Relaxed surfaces of SbLiF6 (R-3)

Miller indices refer to the conventional cell with roughly a = 5.1 Å, c = 13.5 Å. A slab's termination, or an adsorbate's site, needn't be the most stable one. Unless it was free, the lattice is the bulk crystal's, which may come from another functional.

A (10-14) slab (24 F, 4 Li and 4 Sb atoms), relaxed in r2SCAN+rVV10:
32
Lattice="4.9536 0 0 0 7.297 0 0 0 25.5762" pbc="T T F"
F 4.065 6.996 7.06
F 1.547 0.574 7.825
Sb 4.94 0.005 8.67
F 4.345 1.833 8.738
F 0.549 5.459 8.687
Li 0.077 3.622 9.022
F 3.407 6.753 9.659
F 1.676 3.054 9.832
F 0.835 0.257 10.364
F 4.031 3.973 10.588
Li 2.454 7.024 11.337
F 3.162 1.596 11.479
Sb 2.493 3.361 11.52
F 1.807 5.123 11.477
F 0.944 2.765 12.422
F 4.072 6.4 12.413
F 1.533 0.026 13.155
F 3.358 3.688 13.164
F 4.268 1.195 14.097
F 0.67 4.966 14.1
Sb 4.937 6.727 14.056
Li 0.023 3.065 14.24
F 3.4 6.115 14.988
F 1.642 2.534 15.212
F 0.801 7.034 15.744
F 4.023 3.335 15.917
Li 2.4 6.466 16.555
F 3.085 0.958 16.838
Sb 2.49 2.786 16.906
F 1.928 4.629 16.889
F 0.93 2.217 17.751
F 3.365 3.092 18.516

A (01-12) slab (30 F, 5 Li and 5 Sb atoms), relaxed in r2SCAN+rVV10 with the first 14 atoms held:
40
Lattice="4.9536 0 0 0 5.3581 0 0 0 32.311" pbc="T T F"
F 3.344 2.238 13.022
F 4.016 4.835 13.018
F 1.805 4.033 14.288
F 0.672 1.371 14.395
F 3.415 0.569 15.665
F 4.087 3.166 15.662
Sb 0 1.557 16.156
Li 2.477 4.236 16.156
F 1.539 2.545 16.646
F 0.867 5.306 16.649
F 4.282 1.743 17.916
F 3.149 4.439 18.023
F 1.61 0.876 19.289
F 0.938 3.638 19.293
F 0.621 0.623 7.071
F 3.981 2.371 8.347
F 3.388 5.108 8.38
Sb 4.923 0.785 8.806
Li 2.504 3.48 8.994
F 1.478 1.837 9.295
F 0.875 4.549 9.319
F 4.293 0.958 10.591
F 3.167 3.655 10.779
F 1.612 0.093 12.024
F 0.943 2.858 12.028
Li 4.949 1.164 12.486
Sb 2.477 3.846 12.532
Li 0.005 1.95 19.825
Sb 2.477 4.626 19.779
F 4.01 0.256 20.283
F 3.341 3.021 20.287
F 1.787 4.817 21.532
F 0.661 2.156 21.72
F 3.476 1.277 23.016
F 4.079 3.923 22.992
Li 2.449 4.992 23.317
Sb 0.03 2.329 23.505
F 1.565 3.364 23.931
F 0.972 0.743 23.964
F 4.332 2.491 25.24
